Relaxed crystal structures

YRhO3 (Pnma), relaxed in r2SCAN:
{"group": "Pnma", "cell": {"a": 5.751, "b": 7.586, "c": 5.227}, "sites": [["Y", "4c", 0.0836, 0.25, 0.4705], ["Rh", "4a", 0, 0, 0], ["O", "4c", 0.4489, 0.25, 0.6317], ["O", "8d", 0.1907, 0.5615, 0.6775]]}

La3YO6 (R-3), relaxed in r2SCAN:
{"group": "R-3", "cell": {"a": 10.145, "c": 11.787}, "sites": [["La", "18f", 0.0384, 0.2661, 0.2089], ["Y", "3a", 0, 0, 0], ["Y", "3b", 0, 0, 0.5], ["O", "18f", 0.0274, 0.1845, 0.8776], ["O", "18f", 0.0303, 0.2121, 0.4056]]}

La3YO6 (Ia-3), relaxed in r2SCAN:
{"group": "Ia-3", "cell": {"a": 11.192}, "sites": [["Y", "8b", 0.25, 0.25, 0.25], ["La", "24d", -0.0315, 0, 0.25], ["O", "48e", 0.3843, 0.1546, 0.3766]]}

Y2O3 (Ia-3), relaxed in r2SCAN:
{"group": "Ia-3", "cell": {"a": 10.61}, "sites": [["Y", "8b", 0.25, 0.25, 0.25], ["Y", "24d", -0.0326, 0, 0.25], ["O", "48e", 0.3908, 0.1517, 0.3799]]}

YSc3O6 (P21/m), relaxed in r2SCAN:
{"group": "P2_1/m", "cell": {"a": 8.65, "b": 3.183, "c": 8.791, "beta": 108.04}, "sites": [["Y", "2e", 0.0567, 0.25, 0.1948], ["Sc", "2e", 0.1676, 0.25, 0.5907], ["Sc", "2e", 0.4519, 0.25, 0.3308], ["Sc", "2e", 0.677, 0.25, 0.0091], ["O", "2e", 0.1179, 0.25, 0.9559], ["O", "2e", 0.3975, 0.25, 0.5584], ["O", "2e", 0.465, 0.25, 0.102], ["O", "2e", 0.7219, 0.25, 0.7703], ["O", "2e", 0.7949, 0.25, 0.2573], ["O", "2e", 0.9243, 0.25, 0.5924]]}

YSc3O6 (Ia-3), relaxed in r2SCAN:
{"group": "Ia-3", "cell": {"a": 10.032}, "sites": [["Y", "8b", 0.25, 0.25, 0.25], ["Sc", "24d", -0.0304, 0, 0.25], ["O", "48e", 0.3984, 0.1478, 0.3818]]}

Ho3RhO6 (R-3), relaxed in r2SCAN:
{"group": "R-3", "cell": {"a": 9.403, "c": 10.512}, "sites": [["Ho", "18f", 0.0439, 0.2667, 0.1984], ["Rh", "3a", 0, 0, 0], ["Rh", "3b", 0, 0, 0.5], ["O", "18f", 0.0292, 0.1887, 0.884], ["O", "18f", 0.0293, 0.2081, 0.4025]]}

Ho5Rh2O12 (C2/m), relaxed in r2SCAN:
{"group": "C2/m", "cell": {"a": 12.191, "b": 5.838, "c": 7.17, "beta": 107.21}, "sites": [["Ho", "2a", 0, 0, 0], ["Ho", "4i", 0.3021, 0, 0.1395], ["Ho", "4i", 0.309, 0, 0.6707], ["Rh", "4h", 0, 0.2466, 0.5], ["O", "4i", 0, 0, 0.3173], ["O", "4i", 0.4997, 0, 0.3097], ["O", "8j", 0.1524, 0.2494, 0.0737], ["O", "8j", 0.1657, 0.2642, 0.5841]]}
